Relaxed structures from a DFT study of Mg on Si's site at the 30° Shockley partial in Si (Fd-3m)

They can include metastable forms and reference structures, such as a clean host or a free molecule. Learned potentials proposed many of the starting structures, and made any amorphous part.

The defect in the perfect supercell (MgSi575, charge -2), relaxed in r2SCAN:
576
Lattice="20.0042 -18.8602 0 20.0042 18.8602 0 0 0 15.3993" pbc="T T T"
Si 20.003 -16.503 0.001
Si 22.225 -15.717 0.002
Si 15.558 -13.358 0.002
Si 22.226 -13.359 0.002
Si 17.781 -12.572 0.001
Si 24.447 -12.574 0.001
Si 11.113 -10.216 0.001
Si 17.782 -10.215 0.001
Si 24.453 -10.214 0.002
Si 13.335 -9.429 0.001
Si 20.005 -9.43 0.001
Si 13.336 -7.072 0
Si 20.003 -7.073 0
Si 26.642 -7.064 0.029
Si 8.891 -6.285 0.001
Si 15.557 -6.286 0.001
Si 22.224 -6.288 0.001
Si 8.89 -3.927 0.001
Si 15.559 -3.929 0.001
Si 22.229 -3.93 0.001
Si 4.442 -3.143 0.001
Si 11.113 -3.141 0.001
Si 17.783 -3.145 0.001
Si 24.453 -3.146 0
Si 4.444 -0.786 0.001
Si 11.114 -0.784 0.001
Si 17.783 -0.788 0.001
Si 24.452 -0.788 0.001
Si 31.099 -0.76 0.029
Si 37.784 -0.788 -0.001
Si 6.667 0.001 0.001
Si 13.336 0.003 0.001
Si 20.006 -0.001 0.001
Si 26.676 -0.002 0
Si 6.668 2.358 0.001
Si 13.336 2.36 0
Si 20.004 2.357 0.001
Si 26.672 2.356 0.001
Si 33.339 2.355 0.002
Si 8.891 3.146 0.002
Si 15.561 3.144 0
Si 22.227 3.144 0.001
Si 28.894 3.148 0.001
Si 35.562 3.146 0.001
Si 8.893 5.502 -0.001
Si 15.557 5.499 0.001
Si 22.226 5.502 0.001
Si 28.893 5.504 0
Si 11.115 6.302 0.001
Si 17.779 6.29 0.001
Si 24.449 6.288 0.001
Si 31.117 6.287 0.001
Si 17.776 8.648 0
Si 24.448 8.646 0.001
Si 13.359 9.419 0.036
Si 20 9.432 0.001
Si 26.671 9.433 0.001
Si 20.004 11.79 0.001
Si 26.673 11.791 0.001
Si 15.577 12.556 0.036
Si 22.226 12.573 0
Si 22.224 14.931 0
Si 17.767 15.711 0.001
Si 20.001 18.858 0.002
Si 13.409 11.736 0.107
Si 18.889 -15.718 1.926
Si 18.891 -13.361 1.926
Si 25.564 -13.357 1.925
Si 14.446 -12.571 1.926
Si 21.112 -12.575 1.927
Si 14.447 -10.215 1.926
Si 21.114 -10.217 1.927
Si 27.788 -10.21 1.923
Si 10.001 -9.428 1.925
Si 16.669 -9.429 1.926
Si 23.335 -9.431 1.926
Si 10.003 -7.071 1.924
Si 16.668 -7.072 1.926
Si 23.314 -7.072 1.938
Si 30.015 -7.065 1.909
Si 12.224 -6.285 1.924
Si 18.891 -6.289 1.926
Si 25.527 -6.288 1.94
Si 32.255 -6.305 1.94
Si 5.556 -3.927 1.925
Si 12.225 -3.928 1.925
Si 18.894 -3.932 1.925
Si 25.562 -3.93 1.928
Si 32.225 -3.94 1.909
Si 34.447 -3.15 1.92
Si 7.778 -3.142 1.926
Si 14.447 -3.142 1.925
Si 21.117 -3.145 1.926
Si 27.791 -3.148 1.917
Si 1.112 -0.785 1.926
Si 7.779 -0.785 1.926
Si 14.448 -0.785 1.925
Si 21.117 -0.787 1.925
Si 27.784 -0.787 1.928
Si 34.447 -0.791 1.923
Si 3.334 0.002 1.927
Si 10.002 0.001 1.926
Si 16.672 -0.002 1.925
Si 23.34 -0.001 1.925
Si 29.996 0.033 1.94
Si 36.67 -0.004 1.924
Si 3.335 2.359 1.926
Si 10.003 2.357 1.926
Si 16.671 2.355 1.925
Si 23.339 2.357 1.925
Si 29.997 2.38 1.938
Si 36.672 2.354 1.925
Si 5.557 3.146 1.926
Si 12.225 3.146 1.926
Si 18.893 3.144 1.926
Si 25.561 3.144 1.926
Si 32.227 3.146 1.926
Si 12.226 5.502 1.924
Si 18.891 5.502 1.925
Si 25.56 5.501 1.925
Si 32.228 5.503 1.927
Si 7.782 6.292 1.924
Si 14.461 6.26 1.945
Si 21.114 6.288 1.926
Si 27.782 6.29 1.925
Si 14.454 8.605 1.935
Si 21.114 8.646 1.925
Si 27.782 8.647 1.925
Si 10.008 9.437 1.92
Si 16.667 9.432 1.928
Si 23.337 9.431 1.926
Si 16.709 11.795 1.935
Si 23.34 11.789 1.925
Si 18.922 12.571 1.945
Si 25.561 12.576 1.925
Si 18.892 14.93 1.924
Si 21.113 15.717 1.927
Si 26.675 -9.427 3.849
Si 13.333 -7.072 3.85
Si 26.672 -7.069 3.849
Si 8.894 -6.285 3.849
Si 15.554 -6.286 3.849
Si 28.902 -6.291 3.84
Si 28.898 -3.932 3.847
Si 35.558 -3.933 3.847
Si 17.782 -3.147 3.849
Si 31.124 -3.148 3.84
Si 17.784 -0.792 3.848
Si 31.113 -0.787 3.849
Si 37.783 -0.789 3.85
Si 20.005 -0.001 3.85
Si 33.338 -0.003 3.849
Si 20.005 2.356 3.85
Si 22.227 3.144 3.849
Si 8.894 5.505 3.85
Si 22.227 5.501 3.849
Si 11.117 6.292 3.85
Si 24.449 6.288 3.85
Si 17.78 8.645 3.85
Si 24.45 8.646 3.85
Si 11.116 8.65 3.847
Si 13.342 9.432 3.847
Si 26.671 9.436 3.849
Si 26.677 11.792 3.847
Si 15.559 12.568 3.847
Si 17.777 15.713 3.85
Si 20.003 -16.504 3.851
Si 22.225 -15.716 3.851
Si 15.556 -13.361 3.851
Si 22.228 -13.359 3.851
Si 17.778 -12.575 3.851
Si 24.45 -12.571 3.85
Si 11.112 -10.214 3.851
Si 17.779 -10.217 3.851
Si 24.452 -10.213 3.851
Si 13.334 -9.429 3.851
Si 20.001 -9.431 3.852
Si 19.992 -7.074 3.856
Si 22.21 -6.288 3.859
Si 8.891 -3.927 3.85
Si 15.558 -3.929 3.85
Si 22.227 -3.93 3.852
Si 4.445 -3.141 3.851
Si 11.114 -3.142 3.851
Si 24.451 -3.143 3.851
Si 4.447 -0.784 3.851
Si 11.114 -0.785 3.851
Si 24.449 -0.785 3.853
Si 6.669 0.003 3.851
Si 13.337 0 3.851
Si 26.672 -0.001 3.851
Si 6.67 2.36 3.851
Si 13.337 2.357 3.851
Si 26.671 2.358 3.852
Si 33.337 2.355 3.851
Si 8.892 3.147 3.851
Si 15.566 3.128 3.859
Si 35.56 3.141 3.85
Si 28.889 3.16 3.859
Si 15.567 5.479 3.862
Si 28.889 5.513 3.856
Si 17.784 6.286 3.853
Si 31.116 6.289 3.851
Si 20.006 9.43 3.853
Si 13.325 11.796 3.865
Si 20.027 11.788 3.862
Si 22.243 12.574 3.859
Si 22.228 14.932 3.851
Si 20.001 18.859 3.851
Si 18.89 -15.718 5.776
Si 18.892 -13.361 5.776
Si 25.563 -13.356 5.776
Si 14.444 -12.574 5.775
Si 21.114 -12.574 5.776
Si 14.445 -10.217 5.775
Si 21.115 -10.216 5.775
Si 27.787 -10.21 5.776
Si 10.001 -9.427 5.776
Si 16.667 -9.431 5.776
Si 23.338 -9.43 5.776
Si 10.002 -7.07 5.776
Si 16.659 -7.073 5.776
Si 23.337 -7.071 5.776
Si 30.006 -7.067 5.776
Si 12.224 -6.285 5.776
Si 18.878 -6.288 5.776
Si 25.563 -6.289 5.776
Si 32.234 -6.29 5.777
Si 5.559 -3.926 5.776
Si 12.225 -3.929 5.776
Si 18.891 -3.931 5.776
Si 25.564 -3.93 5.776
Si 32.223 -3.93 5.776
Si 7.781 -3.14 5.776
Si 14.447 -3.144 5.776
Si 21.114 -3.143 5.776
Si 27.79 -3.148 5.776
Si 34.449 -3.149 5.776
Si 1.11 -0.786 5.776
Si 7.781 -0.783 5.776
Si 14.448 -0.787 5.776
Si 21.114 -0.786 5.776
Si 27.784 -0.789 5.776
Si 34.447 -0.79 5.776
Si 3.333 0.001 5.776
Si 10.004 0.003 5.776
Si 16.675 -0.014 5.776
Si 23.336 0.001 5.776
Si 30.008 -0.001 5.776
Si 36.67 -0.004 5.776
Si 16.678 2.337 5.776
Si 3.334 2.359 5.776
Si 10.004 2.36 5.776
Si 23.336 2.359 5.776
Si 30.003 2.359 5.776
Si 36.672 2.354 5.776
Si 5.557 3.146 5.776
Si 12.227 3.146 5.776
Si 18.895 3.14 5.776
Si 25.559 3.145 5.776
Si 32.227 3.143 5.776
Si 12.226 5.504 5.776
Si 18.896 5.499 5.776
Si 25.559 5.503 5.776
Si 32.226 5.5 5.775
Si 7.782 6.291 5.776
Si 14.452 6.285 5.776
Si 21.119 6.285 5.776
Si 27.777 6.302 5.775
Si 14.444 8.645 5.776
Si 21.118 8.643 5.776
Si 27.78 8.655 5.776
Si 10.007 9.434 5.776
Si 16.669 9.431 5.776
Si 23.341 9.431 5.776
Si 16.668 11.792 5.776
Si 23.359 11.789 5.776
Si 18.896 12.571 5.776
Si 25.575 12.577 5.776
Si 18.891 14.93 5.776
Si 21.114 15.716 5.776
Si 20.003 -16.504 7.701
Si 22.225 -15.716 7.701
Si 15.556 -13.361 7.7
Si 22.228 -13.359 7.7
Si 17.778 -12.575 7.7
Si 24.45 -12.571 7.701
Si 11.112 -10.214 7.7
Si 17.779 -10.217 7.7
Si 24.452 -10.213 7.701
Si 13.334 -9.429 7.7
Si 20.001 -9.431 7.7
Si 26.675 -9.427 7.703
Si 13.333 -7.072 7.702
Si 19.992 -7.074 7.695
Si 26.672 -7.068 7.703
Si 8.894 -6.285 7.702
Si 15.554 -6.286 7.702
Si 22.21 -6.287 7.692
Si 28.901 -6.292 7.712
Si 8.891 -3.927 7.701
Si 15.558 -3.929 7.701
Si 22.227 -3.929 7.699
Si 28.898 -3.932 7.705
Si 35.558 -3.933 7.704
Si 4.445 -3.141 7.7
Si 11.114 -3.142 7.701
Si 17.782 -3.147 7.703
Si 24.451 -3.143 7.7
Si 31.124 -3.148 7.712
Si 4.447 -0.784 7.7
Si 11.114 -0.785 7.701
Si 17.784 -0.792 7.704
Si 24.449 -0.785 7.699
Si 31.113 -0.786 7.703
Si 37.783 -0.789 7.702
Si 6.669 0.003 7.7
Si 13.337 0 7.7
Si 20.005 -0.001 7.702
Si 26.672 -0.001 7.7
Si 33.338 -0.003 7.703
Si 6.67 2.36 7.701
Si 13.337 2.357 7.701
Si 20.005 2.356 7.702
Si 26.671 2.358 7.699
Si 33.337 2.355 7.701
Si 8.892 3.147 7.701
Si 15.566 3.128 7.693
Si 22.227 3.144 7.702
Si 35.56 3.141 7.701
Si 28.889 3.16 7.692
Si 8.894 5.505 7.702
Si 15.567 5.479 7.69
Si 22.227 5.501 7.702
Si 28.889 5.513 7.695
Si 11.117 6.292 7.702
Si 17.784 6.286 7.699
Si 24.449 6.288 7.702
Si 31.115 6.289 7.7
Si 17.78 8.645 7.702
Si 24.45 8.646 7.702
Si 11.116 8.651 7.704
Si 13.342 9.432 7.705
Si 20.006 9.43 7.698
Si 26.671 9.436 7.703
Si 13.325 11.796 7.688
Si 20.027 11.788 7.69
Si 26.677 11.792 7.704
Si 15.559 12.568 7.705
Si 22.243 12.574 7.693
Si 22.228 14.932 7.7
Si 17.777 15.713 7.702
Si 20.001 18.859 7.701
Si 18.889 -15.718 9.625
Si 18.891 -13.361 9.625
Si 25.564 -13.357 9.626
Si 14.446 -12.571 9.625
Si 21.112 -12.575 9.625
Si 14.447 -10.215 9.625
Si 21.114 -10.217 9.624
Si 27.788 -10.21 9.629
Si 10.001 -9.428 9.626
Si 16.669 -9.429 9.625
Si 23.335 -9.43 9.625
Si 10.003 -7.071 9.627
Si 16.668 -7.072 9.626
Si 23.314 -7.072 9.613
Si 30.015 -7.065 9.642
Si 12.224 -6.285 9.627
Si 18.891 -6.289 9.626
Si 25.527 -6.289 9.611
Si 32.255 -6.305 9.613
Si 5.556 -3.927 9.626
Si 12.225 -3.928 9.626
Si 18.894 -3.932 9.626
Si 25.562 -3.93 9.623
Si 32.225 -3.94 9.642
Si 34.447 -3.15 9.632
Si 7.778 -3.142 9.626
Si 14.447 -3.142 9.626
Si 21.117 -3.145 9.626
Si 27.791 -3.148 9.635
Si 1.112 -0.785 9.625
Si 7.779 -0.785 9.626
Si 14.448 -0.785 9.626
Si 21.117 -0.787 9.626
Si 27.784 -0.787 9.623
Si 34.447 -0.791 9.629
Si 3.334 0.002 9.625
Si 10.002 0.001 9.625
Si 16.672 -0.002 9.626
Si 23.34 -0.001 9.626
Si 29.996 0.033 9.611
Si 36.67 -0.004 9.627
Si 3.335 2.359 9.625
Si 10.003 2.358 9.625
Si 16.671 2.355 9.626
Si 23.339 2.357 9.626
Si 29.997 2.38 9.613
Si 36.672 2.354 9.626
Si 5.557 3.146 9.626
Si 12.225 3.146 9.625
Si 18.893 3.144 9.626
Si 25.561 3.144 9.626
Si 32.227 3.146 9.625
Si 12.226 5.502 9.627
Si 18.891 5.502 9.626
Si 25.56 5.501 9.626
Si 32.228 5.503 9.624
Si 7.782 6.292 9.627
Si 14.46 6.26 9.608
Si 21.114 6.288 9.626
Si 27.782 6.29 9.626
Si 14.454 8.605 9.617
Si 21.114 8.646 9.626
Si 27.782 8.647 9.626
Si 10.007 9.437 9.632
Si 16.667 9.432 9.624
Si 23.337 9.431 9.626
Si 16.709 11.795 9.617
Si 23.34 11.789 9.626
Si 18.922 12.571 9.607
Si 25.561 12.576 9.627
Si 18.892 14.93 9.627
Si 21.113 15.717 9.625
Si 13.407 11.737 11.448
Si 22.225 -15.717 11.55
Si 15.558 -13.358 11.549
Si 22.226 -13.359 11.549
Si 17.782 -10.215 11.55
Si 24.453 -10.214 11.549
Si 26.642 -7.064 11.522
Si 31.099 -0.76 11.522
Si 33.339 2.355 11.549
Si 8.891 3.146 11.549
Si 13.359 9.419 11.516
Si 15.576 12.556 11.516
Si 20.001 18.858 11.549
Si 20.003 -16.503 11.55
Si 17.781 -12.572 11.55
Si 24.447 -12.573 11.55
Si 11.113 -10.215 11.551
Si 13.335 -9.429 11.551
Si 20.005 -9.43 11.55
Si 26.673 -9.427 11.554
Si 13.336 -7.072 11.551
Si 20.002 -7.073 11.551
Si 8.891 -6.285 11.551
Si 15.557 -6.286 11.551
Si 22.224 -6.288 11.55
Si 28.853 -6.303 11.553
Si 8.89 -3.927 11.551
Si 15.559 -3.929 11.551
Si 22.229 -3.93 11.55
Si 28.908 -3.938 11.555
Si 35.55 -3.941 11.56
Si 4.442 -3.143 11.551
Si 11.113 -3.141 11.551
Si 17.783 -3.145 11.551
Si 24.453 -3.146 11.551
Si 31.119 -3.098 11.553
Si 4.444 -0.786 11.551
Si 11.114 -0.784 11.551
Si 17.783 -0.788 11.551
Si 24.452 -0.788 11.55
Si 37.784 -0.788 11.552
Si 6.667 0.001 11.55
Si 13.336 0.003 11.551
Si 20.006 -0.001 11.551
Si 26.676 -0.002 11.551
Si 33.337 -0.001 11.554
Si 6.668 2.358 11.551
Si 13.336 2.36 11.551
Si 20.004 2.357 11.551
Si 26.673 2.356 11.55
Si 15.561 3.144 11.552
Si 22.227 3.144 11.551
Si 28.894 3.148 11.551
Si 35.562 3.146 11.55
Si 8.893 5.503 11.552
Si 15.557 5.5 11.552
Si 22.226 5.502 11.551
Si 28.893 5.504 11.551
Si 11.114 6.302 11.551
Si 17.779 6.29 11.55
Si 24.448 6.288 11.551
Si 31.117 6.288 11.551
Si 17.776 8.648 11.552
Si 24.448 8.646 11.551
Si 11.12 8.66 11.56
Si 20 9.432 11.55
Si 26.671 9.433 11.551
Si 20.004 11.79 11.551
Si 26.673 11.791 11.551
Si 22.226 12.573 11.552
Si 22.224 14.931 11.551
Si 17.767 15.711 11.551
Si 18.901 -15.702 13.475
Si 25.546 -13.379 13.475
Si 18.9 -13.349 13.475
Si 14.446 -12.573 13.475
Si 21.12 -12.567 13.475
Si 27.772 -10.253 13.475
Si 14.447 -10.216 13.475
Si 21.121 -10.211 13.475
Si 10.001 -9.428 13.475
Si 16.669 -9.43 13.475
Si 23.342 -9.426 13.475
Si 29.965 -9.44 13.476
Si 10.002 -7.071 13.475
Si 16.669 -7.073 13.475
Si 23.341 -7.068 13.475
Si 29.859 -7.123 13.476
Si 12.224 -6.285 13.475
Si 18.89 -6.288 13.475
Si 25.564 -6.289 13.475
Mg 32.219 -6.279 13.478
Si 5.555 -3.927 13.475
Si 12.225 -3.928 13.475
Si 18.894 -3.931 13.475
Si 25.567 -3.931 13.475
Si 32.227 -3.773 13.475
Si 7.778 -3.141 13.475
Si 14.447 -3.142 13.475
Si 21.117 -3.145 13.475
Si 27.792 -3.148 13.475
Si 34.447 -3.101 13.475
Si 1.105 -0.792 13.475
Si 7.78 -0.784 13.475
Si 14.448 -0.785 13.475
Si 21.117 -0.787 13.475
Si 27.788 -0.79 13.475
Si 34.483 -0.762 13.475
Si 3.326 -0.007 13.475
Si 10.002 0.004 13.475
Si 16.672 -0.002 13.475
Si 23.341 -0.001 13.475
Si 30.01 0 13.475
Si 36.69 0.03 13.475
Si 3.326 2.348 13.475
Si 10.003 2.361 13.475
Si 16.671 2.354 13.475
Si 23.339 2.357 13.475
Si 30.004 2.356 13.475
Si 36.688 2.378 13.475
Si 5.545 3.13 13.475
Si 18.893 3.144 13.475
Si 25.562 3.143 13.475
Si 32.228 3.142 13.475
Si 12.225 3.152 13.475
Si 12.225 5.51 13.475
Si 18.89 5.502 13.475
Si 25.56 5.501 13.475
Si 32.228 5.499 13.475
Si 7.756 6.262 13.475
Si 14.449 6.299 13.476
Si 21.114 6.288 13.475
Si 27.782 6.291 13.475
Si 21.113 8.647 13.475
Si 27.782 8.648 13.475
Si 14.437 8.656 13.475
Si 16.662 9.435 13.476
Si 23.336 9.431 13.475
Si 16.654 11.793 13.475
Si 23.34 11.789 13.475
Si 18.88 12.567 13.476
Si 25.561 12.576 13.475
Si 18.883 14.926 13.475
Si 21.105 15.711 13.475
Si 26.673 -9.426 15.397
Si 28.853 -6.303 15.397
Si 28.909 -3.939 15.395
Si 35.549 -3.94 15.391
Si 31.119 -3.098 15.397
Si 33.337 -0.001 15.397
Si 11.12 8.66 15.391
